Relaxed surfaces of YSeCdAs (P3m1)

Miller indices refer to the conventional cell with roughly a = 4.2 Å, c = 6.9 Å. A slab's termination, or an adsorbate's site, needn't be the most stable one. Unless it was free, the lattice is the bulk crystal's, which may come from another functional.

A (01-12) slab (6 As, 6 Cd, 6 Se and 6 Y atoms), relaxed in r2SCAN+rVV10 with the first 8 atoms held:
24
Lattice="4.2052 0 0 0 10.026 0 0 0 28.4335" pbc="T T F"
Se 2.103 7.201 12.655
Y 0 5.287 12.912
Cd 0 1.619 13.258
As 2.103 3.273 13.276
Se 0 9.847 15.158
Y 2.103 7.933 15.415
Cd 2.103 4.264 15.76
As 0 5.918 15.778
Se 2.103 1.891 7.657
As 2.103 8.033 8.049
Y 0 0.111 8.1
Cd 0 6.655 8.702
Se 0 4.531 10.15
Y 2.103 2.609 10.363
Cd 2.103 8.909 10.626
As 0 0.578 10.839
Se 2.103 2.393 17.565
Y 0 0.474 17.931
Cd 0 6.765 18.349
As 2.103 8.483 18.313
Y 2.103 3.273 20.181
Se 0 5.106 20.338
Cd 2.103 9.854 20.563
As 0 1.325 20.865

A (11-20) slab (7 As, 7 Cd, 7 Se and 7 Y atoms), relaxed in r2SCAN+rVV10:
28
Lattice="6.8898 0 0 0 7.2836 0 0 0 27.9156" pbc="T T F"
As 5.36 2.353 7.497
Se 1.44 5.041 7.501
Y 0.014 0.089 7.986
Cd 3.865 4.389 8.043
Cd 4.203 1.275 9.618
Y 0.023 3.699 9.601
As 5.194 6.055 9.741
Se 1.564 1.292 9.871
As 5.262 2.448 11.827
Se 1.491 4.874 11.831
Y 6.874 0.016 11.914
Cd 4.098 4.836 11.9
Se 1.518 1.232 13.958
Cd 4.142 1.289 13.958
Y 0.009 3.653 13.958
As 5.225 6.096 13.958
Y 6.874 0.016 16.002
Cd 4.098 4.836 16.016
As 5.262 2.448 16.088
Se 1.491 4.874 16.084
Se 1.564 1.292 18.045
As 5.194 6.055 18.175
Cd 4.203 1.275 18.298
Y 0.023 3.699 18.314
Y 0.014 0.089 19.93
Cd 3.865 4.389 19.873
As 5.36 2.353 20.419
Se 1.44 5.041 20.415

A (01-11) slab (5 As, 5 Cd, 5 Se and 5 Y atoms), relaxed in r2SCAN+rVV10 with the first 6 atoms held:
20
Lattice="4.2052 0 0 -2.1026 7.7931 0 0 0 29.4011" pbc="T T F"
Se 0 3.592 12.092
Cd 2.103 7.606 14.089
As 2.103 1.374 14.637
Y 0 3.398 14.94
Se 2.103 5.294 15.312
Cd 2.103 1.515 17.309
As 0.002 5.847 8.007
Cd 2.105 4.35 8.336
Y 2.105 7.737 8.723
Se 2.105 1.836 8.785
Cd 0 5.865 10.784
As 2.102 7.417 11.426
Y 2.103 1.698 11.824
As 0 3.03 17.812
Y 2.103 5.004 18.23
Se 0 6.924 18.306
Cd 0.002 3.274 20.715
As 2.103 4.893 21.078
Y 0.002 6.928 21.099
Se 0.002 0.867 21.678

A (01-13) slab (7 As, 7 Cd, 7 Se and 7 Y atoms), relaxed in r2SCAN+rVV10 with the first 10 atoms held:
28
Lattice="4.2052 0 0 -2.1026 12.9165 0 0 0 28.6284" pbc="T T F"
Y 0 6.158 12.158
As 2.103 4.252 12.905
Cd 0 2.625 13.208
Se 0 11.066 13.478
Y 2.103 9.238 14.101
As 0 7.332 14.848
Cd 2.103 5.706 15.151
Se 0 1.23 15.42
Y 0 12.319 16.044
As 2.103 10.413 16.79
Se 2.103 1.828 7.64
Y 0 0.202 8.451
As 0 11.023 8.815
Se 0 5.034 9.636
Cd 2.103 9.816 9.716
Y 2.103 3.244 10.054
As 0 1.205 11.036
Cd 0 12.455 11.129
Se 2.103 8.026 11.589
Cd 0 8.682 17.13
Se 2.103 4.274 17.34
Y 0 2.51 17.978
Cd 2.103 11.948 18.836
As 2.103 0.575 18.952
Se 0 7.559 19.489
Y 2.103 5.732 19.691
As 0 3.955 20.743
Cd 2.103 2.463 20.781
